Relaxed point defects in Zr3PbO (Cmcm)

Each is one defect in a periodic cell, named by the atoms that it adds and removes. Nearby atoms may have rearranged, and its site needn't be the most stable one. Unless it was free, the lattice is the bulk crystal's, which may come from another functional.

One interstitial Be atom (BeO14Pb14Zr42), relaxed in r2SCAN with the lattice free:
71
Lattice="0.0224 -0.0357 9.1368 -12.5445 5.7617 -0.0505 25.0737 -23.0784 0.1465" pbc="T T T"
O 5.354 -5.784 0.046
Be 1.704 -5.77 0.133
Zr 12.393 -13.181 0.28
Zr -1.796 -1.472 0.26
Zr -10.718 4.331 0.287
Zr 17.944 -18.739 0.404
Zr 8.924 -13.04 0.376
Zr 3.69 -7.284 0.398
Zr 7.215 -7.22 0.36
O 0.357 -5.536 1.074
Zr 10.885 -11.096 2.241
Zr -3.56 0.467 2.238
Pb -8.898 2.907 2.211
Zr 12.549 -16.839 2.337
Pb 14.319 -14.347 2.342
Zr 7.201 -11.084 2.306
Pb 5.438 -8.652 2.337
Pb 9.019 -8.665 2.305
Zr 5.424 -5.342 2.329
Pb 0.001 -2.748 2.279
Pb 19.7 -20.188 2.377
Zr 16.149 -16.793 2.358
Pb 10.739 -14.423 2.356
Zr 1.821 -5.181 2.55
Zr -1.776 -1.401 4.23
Zr -10.699 4.29 4.162
Zr 8.95 -13.019 4.278
Zr 3.628 -7.241 4.287
Zr 7.219 -7.238 4.284
Zr 17.941 -18.758 4.353
Zr 12.522 -12.983 4.363
O 10.768 -11.545 4.549
O -3.576 -0.02 4.518
O 12.577 -17.323 4.633
O 16.153 -17.33 4.638
O 7.183 -11.566 4.582
O 5.431 -5.804 4.618
O 1.857 -5.807 4.668
Zr -5.336 1.411 4.809
Zr 14.368 -15.917 4.926
Zr 8.969 -10.153 4.863
Zr 5.404 -10.137 4.914
Zr 0.018 -4.316 4.877
Zr 3.703 -4.322 4.933
Zr 23.303 -21.659 4.976
Pb -1.866 -2.913 6.739
Zr 10.738 -12.081 6.837
Zr 1.813 -6.315 6.831
Pb 1.853 -2.955 6.831
Zr 0.029 -0.572 6.794
Zr -3.576 -0.472 6.813
Pb -7.056 2.841 6.794
Pb 21.51 -20.275 6.948
Zr 16.178 -17.851 6.924
Pb 12.568 -14.559 6.861
Zr 7.202 -12.025 6.87
Pb 3.608 -8.745 6.889
Pb 7.198 -8.726 6.87
Zr 5.433 -6.299 6.88
Zr -0.091 -4.266 8.605
Zr 3.714 -4.313 8.747
Zr 14.342 -15.977 8.845
Zr 5.422 -10.152 8.836
Zr 8.979 -10.148 8.827
Zr -5.329 1.358 8.785
Zr 23.308 -21.718 8.899
O 10.697 -11.637 9.1
O -3.545 -0.063 9.108
O 0.022 -0.065 9.08
O 16.187 -17.353 9.22
O 7.218 -11.591 9.163
